Relaxed structures: Pbca PdSe2(001) on Fm-3m SrF2(110)

2 cells of PdSe2(001) on 3 of SrF2(110), with [100] along [001]; the film is strained by +3.8% and −0.1% in the plane and −3.1% along its normal. The learned potential PET-MAD placed the film on the substrate, for up to three pairs of terminations. DFT then relaxed up to 6 Å on each side of the interface, with the rest of the substrate held and the rest of the film rigid, and the same atoms of each slab alone.

The interface (54 F, 24 Pd, 48 Se and 27 Sr atoms), relaxed in r2SCAN+rVV10:
153
Lattice="0 5.7739 0 -12.2482 0 0 0 0 53.76" pbc="T T F"
F -10.206 1.354 7.346
F -6.123 1.354 7.346
F -2.04 1.354 7.346
F -10.206 4.419 7.339
F -6.123 4.419 7.339
F -2.04 4.419 7.339
Sr -8.166 0 7.474
Sr -4.083 0 7.474
Sr 0 0 7.474
Sr -10.208 2.887 9.298
Sr -6.125 2.887 9.298
Sr -2.042 2.887 9.298
F -8.165 1.447 9.386
F -4.082 1.447 9.386
F 0.001 1.447 9.386
F -8.165 4.326 9.384
F -4.082 4.326 9.384
F 0.001 4.326 9.384
Sr -8.166 0 11.422
Sr -4.083 0 11.422
Sr -0.001 0 11.422
F -10.207 1.446 11.388
F -6.124 1.446 11.388
F -2.041 1.446 11.388
F -10.206 4.326 11.387
F -6.123 4.326 11.387
F -2.041 4.326 11.387
F -8.165 1.444 13.444
F -4.083 1.444 13.444
F 0 1.444 13.444
Sr -10.207 2.887 13.444
Sr -6.124 2.887 13.444
Sr -2.041 2.887 13.444
F -8.165 4.33 13.444
F -4.083 4.33 13.444
F 0 4.33 13.444
Sr -8.165 0 15.485
Sr -4.083 0 15.485
Sr 0 0 15.485
F -10.207 1.444 15.485
F -6.124 1.444 15.485
F -2.041 1.444 15.485
F -10.207 4.33 15.485
F -6.124 4.33 15.485
F -2.041 4.33 15.485
F -8.165 1.444 17.527
F -4.083 1.444 17.527
F 0 1.444 17.527
Sr -10.207 2.887 17.527
Sr -6.124 2.887 17.527
Sr -2.041 2.887 17.527
F -8.165 4.33 17.527
F -4.083 4.33 17.527
F 0 4.33 17.527
Sr -8.171 0.002 19.544
Sr -4.086 0.002 19.545
Sr -0.002 0.007 19.541
F -6.13 1.443 19.571
F -10.205 1.451 19.577
F -2.048 1.451 19.579
F -10.217 4.333 19.571
F -6.124 4.329 19.574
F -2.042 4.333 19.574
F -12.246 1.463 21.57
F -8.172 1.463 21.592
F -4.1 1.453 21.587
Sr -6.137 2.891 21.648
F -4.078 4.338 21.596
F -0.009 4.339 21.594
F -8.184 4.353 21.578
Sr -10.209 2.905 21.661
Sr -2.049 2.897 21.658
Sr -8.178 0.045 23.524
Sr -4.097 0.015 23.519
Sr -0.004 0.016 23.497
F -6.176 4.435 23.522
F -2.044 1.347 23.571
F -10.245 1.399 23.645
F -10.168 4.412 23.625
F -6.114 1.412 23.686
F -2.059 4.387 23.677
Se -8.658 2.651 26.166
Se -2.525 2.667 26.328
Se -11.769 4.211 26.344
Se -5.543 4.25 26.301
Pd -7.886 4.862 26.947
Pd -10.951 2 26.957
Pd -4.821 2.024 27.036
Pd -1.789 4.871 27.116
Se -7.175 1.369 27.572
Se -10.19 5.534 27.585
Se -1.015 1.363 27.674
Se -4.102 5.551 27.728
Se -10.255 2.657 30.015
Se -4.134 2.658 30.023
Se -7.195 4.248 30.007
Se -1.067 4.248 30.017
Pd -7.943 2.012 30.701
Pd -1.819 2.012 30.701
Pd -11.004 4.902 30.697
Pd -4.88 4.902 30.697
Se -11.747 1.363 31.382
Se -5.623 1.363 31.382
Se -8.676 5.531 31.388
Se -2.552 5.531 31.388
Se -8.684 2.649 33.757
Se -2.56 2.649 33.757
Se -11.748 4.252 33.765
Se -5.624 4.252 33.765
Pd -11.011 2.014 34.447
Pd -4.887 2.014 34.447
Pd -7.944 4.899 34.45
Pd -1.819 4.899 34.45
Se -7.214 1.38 35.145
Se -1.09 1.38 35.145
Se -10.261 5.553 35.131
Se -4.137 5.553 35.131
Se -10.261 2.666 37.52
Se -4.137 2.666 37.52
Se -7.205 4.261 37.509
Se -1.081 4.261 37.509
Pd -7.943 2.012 38.206
Pd -1.819 2.012 38.206
Pd -11.004 4.902 38.202
Pd -4.88 4.902 38.202
Se -11.747 1.363 38.887
Se -5.623 1.363 38.887
Se -8.676 5.531 38.893
Se -2.552 5.531 38.893
Se -8.684 2.649 41.262
Se -2.56 2.649 41.262
Se -11.748 4.252 41.27
Se -5.624 4.252 41.27
Pd -11.011 2.014 41.953
Pd -4.887 2.014 41.953
Pd -7.944 4.899 41.955
Pd -1.819 4.899 41.955
Se -7.207 1.37 42.62
Se -1.083 1.37 42.62
Se -10.266 5.543 42.619
Se -4.142 5.543 42.619
Se -10.281 2.654 44.999
Se -4.157 2.654 44.999
Se -7.223 4.256 45.001
Se -1.099 4.256 45.001
Pd -7.951 1.984 45.617
Pd -1.827 1.984 45.617
Pd -11.018 4.921 45.614
Pd -4.894 4.921 45.614
Se -11.768 1.373 46.365
Se -5.644 1.373 46.365
Se -8.713 5.536 46.363
Se -2.589 5.536 46.363

The strained slab of Pbca PdSe2(001) alone (24 Pd and 48 Se atoms), relaxed in r2SCAN+rVV10:
72
Lattice="0 5.7739 0 -12.2482 0 0 0 0 33.6" pbc="T T F"
Se -8.73 2.68 6.76
Se -2.606 2.68 6.76
Se -11.791 4.256 6.761
Se -5.667 4.256 6.761
Pd -11.028 2.044 7.507
Pd -4.903 2.044 7.507
Pd -7.965 4.892 7.506
Pd -1.841 4.892 7.506
Se -7.227 1.382 8.117
Se -1.103 1.382 8.117
Se -10.288 5.554 8.117
Se -4.164 5.554 8.117
Se -10.277 2.672 10.497
Se -4.153 2.672 10.497
Se -7.212 4.263 10.491
Se -1.088 4.263 10.491
Pd -7.962 2.026 11.177
Pd -1.838 2.026 11.177
Pd -11.023 4.916 11.173
Pd -4.899 4.916 11.173
Se -11.766 1.377 11.857
Se -5.642 1.377 11.857
Se -8.695 5.545 11.864
Se -2.571 5.545 11.864
Se -8.703 2.663 14.232
Se -2.579 2.663 14.232
Se -11.767 4.266 14.241
Se -5.643 4.266 14.241
Pd -11.03 2.027 14.923
Pd -4.905 2.027 14.923
Pd -7.962 4.913 14.925
Pd -1.838 4.913 14.925
Se -7.233 1.394 15.62
Se -1.109 1.394 15.62
Se -10.28 5.567 15.607
Se -4.156 5.567 15.607
Se -10.28 2.68 17.996
Se -4.156 2.68 17.996
Se -7.224 4.275 17.985
Se -1.099 4.275 17.985
Pd -7.962 2.026 18.682
Pd -1.838 2.026 18.682
Pd -11.023 4.916 18.678
Pd -4.899 4.916 18.678
Se -11.766 1.377 19.362
Se -5.642 1.377 19.362
Se -8.695 5.545 19.369
Se -2.571 5.545 19.369
Se -8.703 2.663 21.738
Se -2.579 2.663 21.738
Se -11.767 4.266 21.746
Se -5.643 4.266 21.746
Pd -11.03 2.027 22.428
Pd -4.905 2.027 22.428
Pd -7.962 4.913 22.43
Pd -1.838 4.913 22.43
Se -7.226 1.384 23.096
Se -1.102 1.384 23.096
Se -10.285 5.557 23.094
Se -4.161 5.557 23.094
Se -10.3 2.668 25.474
Se -4.176 2.668 25.474
Se -7.242 4.271 25.476
Se -1.118 4.271 25.476
Pd -7.97 1.998 26.093
Pd -1.846 1.998 26.093
Pd -11.037 4.935 26.09
Pd -4.913 4.935 26.09
Se -11.787 1.387 26.84
Se -5.663 1.387 26.84
Se -8.732 5.55 26.838
Se -2.608 5.55 26.838
